Relaxed structures from a DFT study of the (312) twin boundary in C11b MoSi2

They can include metastable forms and reference structures, such as a clean host or a free molecule. Learned potentials proposed many of the starting structures, and made any amorphous part.

One form of the boundary (26 Mo and 52 Si atoms), relaxed in r2SCAN:
78
Lattice="4.5174 0 0 -0.0213 9.0507 0 0 0 26.6214" pbc="T T T"
Si 0.579 0.859 0.3
Si 1.67 4.794 0.624
Mo 2.798 8.769 0.958
Si 3.951 3.685 1.282
Si 0.536 7.646 1.605
Mo 1.689 2.562 1.903
Si 2.792 6.51 2.273
Si 3.945 1.395 2.592
Mo 0.552 5.364 2.939
Si 1.677 0.314 3.319
Si 2.774 4.216 3.653
Mo 3.891 8.162 3.829
Si 0.533 3.137 4.096
Si 1.599 7.128 4.596
Mo 2.848 1.979 4.792
Si 3.869 5.949 4.995
Si 0.637 2.082 6.142
Mo 1.647 5.03 6.142
Si 3.755 8.914 6.142
Si 3.869 5.949 7.289
Mo 2.848 1.979 7.492
Si 1.599 7.128 7.688
Si 0.533 3.137 8.188
Mo 3.891 8.162 8.455
Si 2.774 4.216 8.63
Si 1.677 0.314 8.964
Mo 0.552 5.364 9.345
Si 3.945 1.395 9.692
Si 2.792 6.51 10.011
Mo 1.689 2.562 10.381
Si 0.536 7.646 10.679
Si 3.951 3.685 11.001
Mo 2.798 8.769 11.326
Si 1.67 4.794 11.66
Si 0.579 0.859 11.984
Mo 3.94 5.938 12.29
Si 2.809 1.969 12.634
Si 1.688 7.081 12.96
Mo 0.556 3.113 13.305
Si 3.917 8.192 13.611
Si 2.826 4.257 13.934
Mo 1.698 0.282 14.269
Si 0.545 5.366 14.593
Si 3.96 1.405 14.916
Mo 2.807 6.489 15.213
Si 1.704 2.54 15.584
Si 0.551 7.656 15.903
Mo 3.944 3.687 16.249
Si 2.819 8.737 16.63
Si 1.722 4.835 16.964
Mo 0.605 0.889 17.139
Si 3.963 5.913 17.406
Si 2.897 1.923 17.906
Mo 1.648 7.072 18.102
Si 0.627 3.101 18.306
Si 0.741 0.137 19.453
Mo 2.849 4.021 19.453
Si 3.859 6.968 19.453
Si 0.627 3.101 20.6
Mo 1.648 7.072 20.803
Si 2.897 1.923 20.999
Si 3.963 5.913 21.499
Mo 0.605 0.889 21.766
Si 1.722 4.835 21.941
Si 2.819 8.737 22.275
Mo 3.944 3.687 22.656
Si 0.551 7.656 23.002
Si 1.704 2.54 23.321
Mo 2.807 6.489 23.692
Si 3.96 1.405 23.99
Si 0.545 5.366 24.312
Mo 1.698 0.282 24.637
Si 2.826 4.257 24.971
Si 3.917 8.192 25.294
Mo 0.556 3.113 25.601
Si 1.688 7.081 25.945
Si 2.809 1.969 26.271
Mo 3.94 5.938 26.615

One form of the boundary (26 Mo and 52 Si atoms), relaxed in r2SCAN:
78
Lattice="4.5174 0 0 -0.0213 9.0507 0 0 0 26.1341" pbc="T T T"
Si 1.141 1.702 0.007
Si 2.23 5.657 0.339
Mo 3.395 0.562 0.683
Si -0.001 4.524 0.954
Si 1.099 8.482 1.332
Mo 2.247 3.395 1.611
Si 3.383 7.347 1.956
Si 4.492 2.28 2.301
Mo 1.112 6.226 2.58
Si 2.285 1.106 2.972
Si 3.369 5.091 3.241
Mo -0.006 9.031 3.634
Si 1.092 4.033 3.911
Si 2.222 7.828 4.21
Mo 3.339 2.855 4.515
Si 1.056 1.874 4.998
Si 4.415 6.878 5.133
Mo 2.21 5.647 5.438
Si 4.364 4.588 6.128
Si 4.374 0.063 6.295
Mo 2.221 1.121 6.985
Si 4.426 2.352 7.29
Si 1.046 6.399 7.425
Mo 3.328 7.38 7.908
Si 2.233 3.303 8.214
Si 1.081 8.558 8.513
Mo 0.005 4.506 8.789
Si 3.38 0.565 9.183
Si 2.274 5.632 9.451
Mo 1.122 1.7 9.843
Si 4.481 6.805 10.122
Si 3.394 2.822 10.467
Mo 2.237 7.92 10.812
Si 1.109 3.957 11.092
Si -0.011 9.05 11.469
Mo 3.385 5.088 11.74
Si 2.24 1.132 12.084
Si 1.13 6.228 12.416
Mo -0.005 2.263 12.745
Si 3.355 7.348 13.074
Si 2.266 3.394 13.406
Mo 1.101 8.488 13.75
Si 4.497 4.526 14.021
Si 3.397 0.569 14.399
Mo 2.249 5.656 14.678
Si 1.113 1.704 15.023
Si 0.004 6.771 15.368
Mo 3.384 2.825 15.647
Si 2.211 7.944 16.039
Si 1.127 3.96 16.308
Mo 4.502 0.02 16.701
Si 3.404 5.018 16.978
Si 2.274 1.223 17.277
Mo 1.157 6.196 17.582
Si 3.44 7.177 18.065
Si 0.081 2.173 18.2
Mo 2.286 3.404 18.505
Si 0.133 4.462 19.195
Si 0.122 8.988 19.362
Mo 2.275 7.929 20.052
Si 0.07 6.698 20.357
Si 3.451 2.652 20.492
Mo 1.168 1.67 20.975
Si 2.264 5.748 21.281
Si 3.415 0.492 21.58
Mo 4.491 4.545 21.856
Si 1.116 8.485 22.25
Si 2.222 3.419 22.518
Mo 3.374 7.35 22.91
Si 0.015 2.246 23.189
Si 1.102 6.229 23.534
Mo 2.26 1.13 23.879
Si 3.387 5.094 24.159
Si 4.507 0.001 24.536
Mo 1.111 3.963 24.807
Si 2.256 7.919 25.152
Si 3.366 2.823 25.484
Mo -0.016 6.788 25.812

One form of the boundary (54 Mo and 108 Si atoms), relaxed in r2SCAN:
162
Lattice="9.0347 0 0 -0.0213 9.0507 0 0 0 27.0126" pbc="T T T"
Si 5.647 1.71 0.025
Si 2.233 5.64 0.32
Si 6.733 5.644 0.349
Mo 3.382 0.574 0.669
Mo 7.904 0.563 0.663
Si -0.001 4.525 0.963
Si 4.508 4.524 0.994
Si 1.102 8.491 1.303
Si 5.598 8.491 1.338
Mo 6.758 3.396 1.64
Mo 2.249 3.4 1.661
Si 3.395 7.345 1.947
Si 7.883 7.332 1.928
Si 9.02 2.262 2.291
Si 4.481 2.294 2.36
Mo 1.13 6.225 2.597
Mo 5.63 6.211 2.609
Si 2.267 1.182 2.994
Si 6.766 1.15 2.96
Si 7.858 5.027 3.272
Si 3.39 5.1 3.326
Mo 4.493 0.019 3.58
Mo 8.98 9.027 3.557
Si 1.106 3.977 3.921
Si 5.628 4.012 4.024
Si 6.65 7.923 4.096
Si 2.229 7.986 4.13
Mo 7.868 2.803 4.508
Mo 3.387 2.864 4.683
Si 8.977 6.747 4.67
Si 5.631 1.727 5.116
Si 4.499 6.947 5.131
Si 1.115 1.478 5.188
Mo 6.738 5.798 5.542
Mo 2.214 5.861 5.481
Si 7.942 8.72 5.964
Si 4.41 4.634 6.332
Si 4.43 0.034 6.472
Mo 1.085 3.627 6.463
Si 1.282 7.957 6.707
Si 7.665 3.712 6.758
Si 8.947 5.719 6.89
Mo 2.315 1.105 7.322
Mo 6.696 1.277 7.341
Si 4.455 2.425 7.457
Si 5.635 6.29 7.729
Si 2.275 5.257 7.893
Si 0.025 1.998 7.965
Mo 3.405 7.405 8.231
Mo 7.87 7.418 8.254
Si 2.345 3.12 8.671
Si 6.651 3.372 8.824
Si 5.627 8.567 8.834
Si 1.105 8.506 9.022
Mo 4.472 4.541 9.231
Mo 0.003 4.535 9.28
Si 3.43 0.551 9.577
Si 7.875 0.568 9.593
Si 6.799 5.67 9.861
Si 2.187 5.736 10.11
Mo 1.139 1.674 10.277
Mo 5.666 1.688 10.309
Si 4.507 6.805 10.519
Si 8.983 6.788 10.523
Si 3.423 2.819 10.92
Si 7.936 2.829 10.906
Mo 2.255 7.934 11.232
Mo 6.762 7.91 11.203
Si 1.103 3.942 11.547
Si 5.626 3.968 11.535
Si -0.012 9.044 11.902
Si 4.519 9.04 11.909
Mo 3.39 5.09 12.201
Mo 7.893 5.099 12.207
Si 2.252 1.134 12.549
Si 6.758 1.131 12.517
Si 1.126 6.238 12.881
Si 5.652 6.234 12.859
Mo 0 2.263 13.191
Mo 4.516 2.267 13.195
Si 3.366 7.34 13.531
Si 7.865 7.342 13.502
Si 6.78 3.41 13.826
Si 2.281 3.407 13.855
Mo 1.11 8.488 14.169
Mo 5.631 8.476 14.175
Si 4.506 4.526 14.5
Si 9.014 4.526 14.469
Si 3.416 0.56 14.845
Si 7.912 0.56 14.81
Mo 2.256 5.654 15.147
Mo 6.764 5.651 15.168
Si 1.131 1.718 15.435
Si 5.618 1.706 15.453
Si -0.007 6.789 15.798
Si 4.533 6.757 15.866
Mo 3.383 2.84 16.116
Mo 7.883 2.826 16.103
Si 2.248 7.9 16.466
Si 6.746 7.869 16.501
Si 1.155 4.024 16.779
Si 5.623 3.951 16.832
Mo 0.033 0.024 17.063
Mo 4.52 9.031 17.086
Si 7.908 5.074 17.428
Si 3.385 5.039 17.53
Si 2.364 1.128 17.602
Si 6.784 1.065 17.637
Mo 1.145 6.248 18.014
Si 0.036 2.304 18.176
Mo 5.626 6.187 18.19
Si 4.514 2.104 18.637
Si 3.383 7.323 18.623
Si 7.898 7.572 18.694
Mo 6.8 3.189 18.987
Mo 2.275 3.252 19.049
Si 1.072 0.33 19.471
Si 4.604 4.416 19.838
Mo 7.928 5.423 19.969
Si 4.584 9.017 19.978
Si 7.732 1.094 20.213
Si 1.349 5.339 20.265
Si 0.067 3.332 20.396
Mo 2.317 7.773 20.847
Mo 6.699 7.946 20.828
Si 4.558 6.626 20.963
Si 3.379 2.761 21.236
Si 6.739 3.794 21.399
Si 8.989 7.052 21.471
Mo 5.609 1.646 21.737
Mo 1.143 1.632 21.76
Si 6.668 5.931 22.177
Si 3.387 0.484 22.34
Si 2.362 5.679 22.331
Si 7.908 0.544 22.528
Mo 4.541 4.509 22.738
Mo 9.01 4.515 22.786
Si 1.138 8.482 23.099
Si 5.583 8.5 23.083
Si 2.215 3.38 23.367
Si 6.827 3.314 23.617
Mo 3.348 7.363 23.816
Mo 7.875 7.376 23.783
Si 4.507 2.245 24.025
Si 0.031 2.263 24.03
Si 1.077 6.222 24.413
Si 5.59 6.232 24.426
Mo 2.252 1.14 24.709
Mo 6.759 1.117 24.738
Si 3.388 5.083 25.041
Si 7.91 5.109 25.053
Si 4.494 0.011 25.416
Si 9.026 0.007 25.408
Mo 1.12 3.952 25.713
Mo 5.623 3.961 25.707
Si 2.255 7.92 26.024
Si 6.761 7.916 26.056
Si 3.361 2.817 26.365
Si 7.887 2.813 26.387
Mo 4.498 6.784 26.702
Mo 9.013 6.788 26.697
Si 1.148 1.709 27.008

One form of the boundary (26 Mo and 52 Si atoms), relaxed in r2SCAN:
78
Lattice="4.5174 0 0 -0.0213 9.0507 0 0 0 26.0918" pbc="T T T"
Si 3.952 2.55 0.031
Si 0.544 6.5 0.34
Mo 1.682 1.421 0.675
Si 2.822 5.375 0.996
Si 3.938 0.301 1.36
Mo 0.551 4.238 1.653
Si 1.683 8.21 1.958
Si 2.801 3.087 2.31
Mo 3.942 7.077 2.606
Si 0.565 1.994 3.034
Si 1.675 5.927 3.256
Mo 2.828 0.842 3.593
Si 3.902 4.791 3.903
Si 0.519 8.819 4.258
Mo 1.651 3.694 4.582
Si 2.82 7.608 4.851
Si 3.852 2.505 5.288
Mo 0.524 6.504 5.424
Mo 3.83 0.296 6.709
Si 1.68 1.962 6.709
Si 0.389 4.233 6.709
Si 2.613 5.289 6.709
Si 1.533 8.489 6.709
Mo 0.524 6.504 7.994
Si 3.852 2.505 8.129
Si 2.82 7.608 8.567
Mo 1.651 3.694 8.835
Si 0.519 8.819 9.159
Si 3.902 4.791 9.514
Mo 2.828 0.842 9.825
Si 1.675 5.927 10.161
Si 0.565 1.994 10.383
Mo 3.942 7.077 10.812
Si 2.801 3.087 11.108
Si 1.683 8.21 11.46
Mo 0.551 4.238 11.764
Si 3.938 0.301 12.057
Si 2.822 5.375 12.422
Mo 1.682 1.421 12.742
Si 0.544 6.5 13.077
Si 3.952 2.55 13.386
Mo 2.814 7.629 13.721
Si 1.674 3.676 14.042
Si 0.558 8.749 14.406
Mo 3.945 4.812 14.699
Si 2.813 0.841 15.004
Si 1.695 5.964 15.356
Mo 0.554 1.973 15.652
Si 3.931 7.056 16.08
Si 2.821 3.124 16.302
Mo 1.668 8.209 16.638
Si 0.594 4.26 16.949
Si 3.977 0.232 17.304
Mo 2.845 5.356 17.628
Si 1.676 1.443 17.896
Si 0.644 6.545 18.334
Mo 3.972 2.547 18.47
Si 2.963 0.562 19.755
Si 1.884 3.761 19.755
Si 4.107 4.817 19.755
Si 2.816 7.089 19.755
Mo 0.666 8.755 19.755
Mo 3.972 2.547 21.04
Si 0.644 6.545 21.175
Si 1.676 1.443 21.613
Mo 2.845 5.356 21.881
Si 3.977 0.232 22.205
Si 0.594 4.26 22.56
Mo 1.668 8.209 22.871
Si 2.821 3.124 23.207
Si 3.931 7.056 23.429
Mo 0.554 1.973 23.858
Si 1.695 5.964 24.154
Si 2.813 0.841 24.506
Mo 3.945 4.812 24.81
Si 0.558 8.749 25.103
Si 1.674 3.676 25.468
Mo 2.814 7.629 25.788

One form of the boundary (26 Mo and 52 Si atoms), relaxed in r2SCAN:
78
Lattice="4.5174 0 0 -0.0213 9.0507 0 0 0 25.7461" pbc="T T T"
Si 1.613 6.357 0.318
Mo 2.777 1.268 0.61
Si 3.896 5.247 0.967
Si 0.505 0.129 1.245
Mo 1.651 4.101 1.631
Si 2.761 8.051 1.92
Si 3.894 2.967 2.257
Mo 0.482 6.942 2.595
Si 1.671 1.828 2.863
Si 2.743 5.805 3.32
Mo 3.913 0.704 3.513
Si 0.49 4.737 3.852
Si 1.607 8.605 4.202
Mo 2.769 3.519 4.576
Si 0.491 2.353 5.01
Si 3.833 7.515 5.039
Mo 1.539 6.429 5.504
Si 2.881 1.032 5.764
Si 4.504 4.531 6.245
Mo 0.559 0.204 6.526
Si 2.276 4.715 7.056
Si 1.599 2.339 7.227
Mo 3.94 6.553 7.567
Si 3.773 1.882 7.986
Si 1.756 7.652 8.059
Mo 0.555 3.878 8.745
Si 3.962 8.754 8.881
Si 2.847 4.939 9.36
Mo 1.729 0.989 9.552
Si 0.592 6.131 9.824
Si 3.979 2.153 10.34
Mo 2.844 7.208 10.541
Si 1.738 3.237 10.88
Si 0.599 8.355 11.159
Mo 3.987 4.383 11.599
Si 2.847 0.406 11.821
Si 1.731 5.519 12.198
Mo 0.617 1.544 12.513
Si 3.965 6.646 12.82
Si 2.883 2.694 13.191
Mo 1.72 7.783 13.483
Si 0.6 3.804 13.84
Si 3.991 8.922 14.118
Mo 2.845 4.95 14.504
Si 1.735 1 14.793
Si 0.602 6.084 15.13
Mo 4.014 2.109 15.469
Si 2.825 7.222 15.736
Si 1.753 3.246 16.193
Mo 0.583 8.346 16.386
Si 4.006 4.314 16.725
Si 2.889 0.445 17.075
Mo 1.727 5.532 17.449
Si 0.663 1.536 17.912
Si 4.005 6.697 17.883
Mo 2.957 2.621 18.378
Si 1.615 8.019 18.637
Si -0.008 4.52 19.118
Mo 3.937 8.846 19.399
Si 2.22 4.336 19.929
Si 2.897 6.712 20.1
Mo 0.556 2.497 20.44
Si 2.74 1.398 20.932
Si 0.723 7.168 20.859
Mo 3.941 5.173 21.618
Si 0.534 0.297 21.754
Si 1.649 4.111 22.233
Mo 2.767 8.061 22.425
Si 3.904 2.92 22.697
Si 0.517 6.898 23.213
Mo 1.652 1.843 23.414
Si 2.759 5.814 23.753
Si 3.897 0.696 24.033
Mo 0.509 4.668 24.472
Si 1.649 8.645 24.694
Si 2.765 3.532 25.071
Mo 3.879 7.506 25.386
Si 0.531 2.405 25.693

The cleaved cell (26 Mo and 52 Si atoms), relaxed in r2SCAN:
78
Lattice="4.5174 0 0 -0.0213 9.0507 0 0 0 39.1341" pbc="T T F"
Si 4.456 0.1 6.645
Mo 2.184 1.125 7.266
Si 1.048 6.317 7.641
Si 4.497 2.274 7.877
Mo 3.343 7.394 8.226
Si 2.208 3.342 8.479
Si 1.108 8.531 8.78
Mo 0 4.514 9.126
Si 3.372 0.565 9.445
Si 2.275 5.635 9.705
Mo 1.117 1.704 10.143
Si 4.492 6.809 10.406
Si 3.383 2.833 10.762
Mo 2.234 7.93 11.108
Si 1.106 3.976 11.366
Si 0.005 0.003 11.748
Mo 3.381 5.095 12.04
Si 2.249 1.129 12.391
Si 1.128 6.234 12.702
Mo -0.002 2.267 13.035
Si 3.358 7.351 13.363
Si 2.267 3.402 13.692
Mo 1.101 8.494 14.042
Si 4.498 4.533 14.307
Si 3.399 0.573 14.69
Mo 2.248 5.662 14.971
Si 1.116 1.711 15.312
Si 0.004 6.774 15.657
Mo 3.388 2.83 15.939
Si 2.213 7.949 16.329
Si 1.129 3.967 16.595
Mo 4.502 0.025 16.994
Si 3.404 5.023 17.267
Si 2.273 1.228 17.566
Mo 1.158 6.202 17.873
Si 3.441 7.181 18.354
Si 0.079 2.182 18.484
Mo 2.285 3.412 18.797
Si 0.13 4.471 19.481
Si 0.119 8.996 19.653
Mo 2.274 7.937 20.337
Si 0.069 6.708 20.65
Si 3.452 2.655 20.78
Mo 1.168 1.677 21.262
Si 2.262 5.753 21.568
Si 3.415 0.498 21.868
Mo 4.492 4.55 22.14
Si 1.118 8.492 22.539
Si 2.223 3.424 22.806
Mo 3.378 7.356 23.195
Si 0.014 2.249 23.477
Si 1.105 6.236 23.822
Mo 2.258 1.136 24.163
Si 3.388 5.099 24.444
Si 4.509 0.008 24.828
Mo 1.112 3.969 25.092
Si 2.256 7.927 25.442
Si 3.369 2.826 25.771
Mo -0.013 6.792 26.099
Si 1.139 1.708 26.432
Si 2.238 5.654 26.743
Mo 3.391 0.57 27.095
Si -0.005 4.528 27.386
Si 1.095 8.501 27.768
Mo 2.245 3.405 28.026
Si 3.372 7.358 28.373
Si 4.502 2.283 28.728
Mo 1.107 6.229 28.991
Si 2.285 1.11 29.43
Si 3.362 5.09 29.689
Mo -0.01 9.039 30.009
Si 1.119 4.005 30.354
Si 2.197 7.867 30.655
Mo 3.354 2.869 30.908
Si 4.486 6.799 31.257
Si 1.059 1.791 31.493
Mo 2.174 5.65 31.868
Si 4.445 4.626 32.489
